Relaxed crystal structures

BaFe2CmO5 (P4/mmm), relaxed in r2SCAN+U:
{"group": "P4/mmm", "cell": {"a": 3.969, "c": 7.553}, "sites": [["Ba", "1a", 0, 0, 0], ["Fe", "2h", 0.5, 0.5, 0.2664], ["Cm", "1b", 0, 0, 0.5], ["O", "1c", 0.5, 0.5, 0], ["O", "4i", 0, 0.5, 0.303]]}

BaLaFeO4 (I4mm), relaxed in r2SCAN+U:
{"group": "I4mm", "cell": {"a": 3.951, "c": 12.968}, "sites": [["Fe", "2a", 0, 0, 0], ["Ba", "2a", 0, 0, 0.3535], ["La", "2a", 0, 0, 0.6377], ["O", "4b", 0, 0.5, 0.008], ["O", "2a", 0, 0, 0.1579], ["O", "2a", 0, 0, 0.8214]]}

TlBa2FeO5 (P4/mmm), relaxed in r2SCAN+U:
{"group": "P4/mmm", "cell": {"a": 3.936, "c": 8.989}, "sites": [["Tl", "1a", 0, 0, 0], ["Fe", "1b", 0, 0, 0.5], ["Ba", "2h", 0.5, 0.5, 0.2839], ["O", "1c", 0.5, 0.5, 0], ["O", "2g", 0, 0, 0.2335], ["O", "2e", 0, 0.5, 0.5]]}

Ba7Fe2O10 (I4/mmm), relaxed in r2SCAN+U:
{"group": "I4/mmm", "cell": {"a": 3.97, "c": 43.616}, "sites": [["Ba", "2b", 0, 0, 0.5], ["Ba", "4e", 0, 0, 0.4099], ["Ba", "4e", 0, 0, 0.156], ["Ba", "4e", 0, 0, 0.2815], ["Fe", "4e", 0, 0, 0.0511], ["O", "8g", 0, 0.5, 0.0431], ["O", "4e", 0, 0, 0.0946], ["O", "4e", 0, 0, 0.3445], ["O", "4e", 0, 0, 0.2186]]}

LuFe2O4 (P2/m), relaxed in r2SCAN+U:
{"group": "P2/m", "cell": {"a": 5.953, "b": 3.398, "c": 8.798, "beta": 104.14}, "sites": [["Lu", "1a", 0, 0, 0], ["Lu", "1e", 0.5, 0.5, 0], ["Fe", "2m", 0.2139, 0, 0.6418], ["Fe", "2n", 0.7126, 0.5, 0.647], ["O", "2m", 0.1189, 0, 0.3934], ["O", "2n", 0.6373, 0.5, 0.3773], ["O", "2m", 0.2883, 0, 0.8722], ["O", "2n", 0.7878, 0.5, 0.8822]]}

FeO (I-4m2), relaxed in r2SCAN+U:
{"group": "I-4m2", "cell": {"a": 3.126, "c": 5.052}, "sites": [["Fe", "2a", 0, 0, 0], ["O", "2c", 0, 0.5, 0.25]]}
